Relaxed structures from a DFT study of Co(CO) adsorbed on Si-terminated CoSi2(111) precovered with 2.7 Co per nm²

They can include metastable forms and reference structures, such as a clean host or a free molecule. Learned potentials proposed many of the starting structures, and made any amorphous part.

A slab (CCo40OSi72, net moment 2.2 μB), relaxed in rev-vdW-DF2 with the first 54 atoms held:
114
Lattice="11.3475 0 0 -5.6737 9.8272 0 0 0 27.5" pbc="T T F"
Si 0 2.184 6
Si 3.783 2.184 6
Si 7.565 2.184 6
Si -1.891 5.46 6
Si 1.891 5.46 6
Si 5.674 5.46 6
Si -3.782 8.735 6
Si 0 8.735 6
Si 3.783 8.735 6
Co 1.891 1.092 6.772
Co 5.674 1.092 6.772
Co 9.456 1.092 6.772
Co 0 4.368 6.772
Co 3.783 4.368 6.772
Co 7.565 4.368 6.772
Co -1.891 7.643 6.772
Co 1.891 7.643 6.772
Co 5.674 7.643 6.772
Si 0 0 7.544
Si 3.783 0 7.544
Si 7.565 0 7.544
Si -1.891 3.276 7.544
Si 1.891 3.276 7.544
Si 5.674 3.276 7.544
Si -3.783 6.552 7.544
Si 0 6.552 7.544
Si 3.783 6.552 7.544
Si 1.891 1.092 9.088
Si 5.674 1.092 9.088
Si 9.456 1.092 9.088
Si 0 4.368 9.088
Si 3.783 4.368 9.088
Si 7.565 4.368 9.088
Si -1.891 7.643 9.088
Si 1.891 7.643 9.088
Si 5.674 7.643 9.088
Co 0 0 9.861
Co 3.783 0 9.861
Co 7.565 0 9.861
Co -1.891 3.276 9.861
Co 1.891 3.276 9.861
Co 5.674 3.276 9.861
Co -3.783 6.552 9.861
Co 0 6.552 9.861
Co 3.783 6.552 9.861
Si 0 2.184 10.633
Si 3.783 2.184 10.633
Si 7.565 2.184 10.633
Si -1.891 5.46 10.633
Si 1.891 5.46 10.633
Si 5.674 5.46 10.633
Si -3.782 8.735 10.633
Si 0 8.735 10.633
Si 3.783 8.735 10.633
Si -1.86 3.264 12.204
Si 1.916 3.257 12.174
Si 5.7 3.26 12.187
Si -3.751 6.54 12.189
Si 0.021 6.54 12.175
Si 3.812 6.54 12.181
Si -5.642 9.817 12.189
Si -1.87 9.811 12.173
Si 1.915 9.815 12.187
Co 3.799 2.157 12.938
Co 7.586 2.17 12.949
Co 1.904 5.442 12.924
Co 5.707 5.446 12.94
Co 0.008 8.726 12.94
Co 3.809 8.735 12.94
Co 0.034 2.17 12.967
Co -1.864 5.457 12.964
Co -3.75 8.73 12.952
Si 5.704 1.088 13.74
Si 9.479 1.088 13.734
Si 0.011 4.353 13.748
Si 3.811 4.362 13.713
Si 7.591 4.358 13.731
Si 1.92 7.639 13.713
Si 5.682 7.628 13.734
Si 1.9 1.089 13.768
Si -1.871 7.62 13.767
Si 3.811 2.176 15.16
Si 1.95 5.47 15.162
Si -3.746 8.73 15.179
Si 0.025 8.73 15.162
Si 0.068 2.173 15.29
Si 7.569 2.158 15.268
Si 5.681 5.445 15.257
Si -1.843 5.482 15.288
Si 3.798 8.708 15.255
Co 9.499 1.085 16.042
Co 3.805 4.351 16.021
Co 7.604 4.366 16.038
Co 1.912 7.635 16.019
Co 5.671 7.614 16.049
Co 1.937 1.091 16.125
Co 5.687 1.077 16.077
Co 0.05 4.368 16.059
Co -1.85 7.638 16.123
Si -1.863 3.268 16.657
Si 7.65 0.018 16.771
Si 5.752 3.311 16.771
Si 3.813 6.545 16.755
Si 7.563 6.487 16.809
Si 5.64 9.822 16.809
Si 0.006 6.502 16.946
Si 1.871 3.268 16.951
Si -1.876 9.809 17.168
Co 3.845 2.227 17.373
Co -3.831 8.685 17.376
Co 0.087 8.732 17.37
Co 1.932 5.46 17.504
C 2.042 5.562 19.255
O 2.11 5.635 20.407
